Relaxed surfaces of InOCl (R3m)

Miller indices refer to the conventional cell with roughly a = 3.5 Å, c = 14.9 Å. A slab's termination, or an adsorbate's site, needn't be the most stable one. Unless it was free, the lattice is the bulk crystal's, which may come from another functional.

A (0001) slab (3 Cl, 3 In and 3 O atoms), relaxed in r2SCAN+rVV10 with the first 3 atoms held:
9
Lattice="3.4674 0 0 -1.7337 3.0029 0 0 0 26.9909" pbc="T T F"
O 0 2.002 12.28
In 1.734 1.001 12.915
Cl 0 0 14.711
O 0 0 7.04
In 0 2.002 7.736
Cl 1.734 1.001 9.496
O 1.734 1.001 17.477
In 0 0 18.169
Cl 0 2.002 19.931

A (11-20) slab (10 Cl, 10 In and 10 O atoms), relaxed in r2SCAN+rVV10 with the first 12 atoms held:
30
Lattice="6.0057 0 0 2.0019 5.1095 0 0 0 29.9433" pbc="T T F"
Cl 5.005 1.775 12.371
O 3.003 4.453 12.371
In 5.005 5.088 12.371
Cl 2.002 1.775 14.105
O 6.006 4.453 14.105
In 2.002 5.088 14.105
Cl 5.005 1.775 15.839
O 3.003 4.453 15.839
In 5.005 5.088 15.839
Cl 2.002 1.775 17.572
O 6.006 4.453 17.572
In 2.002 5.088 17.572
Cl 1.497 0.685 5.786
In 7.91 4.975 7.228
O 6.151 4.11 7.273
Cl 4.873 1.691 8.778
O 2.984 4.378 8.928
In 5.035 4.355 8.906
Cl 2.003 1.672 10.536
In 0.024 0.005 10.652
O 6.068 4.374 10.709
O 3.065 4.374 19.234
In 3.027 0.005 19.292
Cl 5.006 1.672 19.408
In 2.032 4.355 21.037
O 5.987 4.378 21.015
Cl 1.871 1.691 21.166
O 3.148 4.11 22.67
In 4.907 4.975 22.715
Cl 4.5 0.685 24.157

A (01-18) slab (10 Cl, 10 In and 10 O atoms), relaxed in r2SCAN+rVV10 with the first 17 atoms held:
30
Lattice="3.4674 0 0 0 9.4989 0 0 0 32.0042" pbc="T T F"
Cl 1.734 8.983 11.912
O 1.734 4.3 12.016
In 0 3.798 13.09
Cl 0 6.452 13.527
O 0 1.769 13.631
In 1.734 1.266 14.705
Cl 1.734 3.92 15.143
O 1.734 8.736 15.246
In 0 8.234 16.32
Cl 0 1.389 16.758
O 0 6.205 16.862
In 1.734 5.702 17.935
Cl 1.734 8.356 18.373
O 1.734 3.673 18.477
In 0 3.171 19.551
Cl 0 5.825 19.988
O 0 1.142 20.092
O 0 1.71 6.834
In 1.734 1.406 7.729
O 1.734 9.025 8.731
In 0 8.861 9.849
Cl 0 1.981 9.99
O 0 6.784 10.401
In 1.734 6.336 11.453
In 1.734 0.663 21.146
O 1.734 8.107 21.397
Cl 1.734 3.243 21.659
In 0 7.431 22.331
Cl 0 0.387 23.27
Cl 1.734 6.191 23.711

A (01-15) slab (8 Cl, 8 In and 8 O atoms), relaxed in r2SCAN+rVV10 with the first 12 atoms held:
24
Lattice="3.4674 0 0 1.7337 7.1523 0 0 0 32.4883" pbc="T T F"
Cl 1.734 1.416 12.447
In 3.467 5.884 12.62
O 3.467 4.03 13.606
Cl 1.734 6.467 14.592
In 1.734 3.783 14.765
O 1.734 1.929 15.751
Cl 3.467 4.366 16.737
In 3.467 1.682 16.91
O 1.734 6.98 17.896
Cl 1.734 2.265 18.883
In 3.467 6.733 19.056
O 3.467 4.878 20.041
O 3.467 2.322 6.963
In 1.734 2.265 7.923
O 1.734 0.678 9.339
Cl 3.467 3.36 9.931
In 3.467 0.799 10.467
O 1.734 6.088 11.508
Cl 3.467 0.05 21.235
In 1.734 4.521 21.153
O 1.734 2.609 21.901
In 3.467 2.154 22.977
Cl 3.467 4.767 23.301
Cl 1.734 1.267 24.605
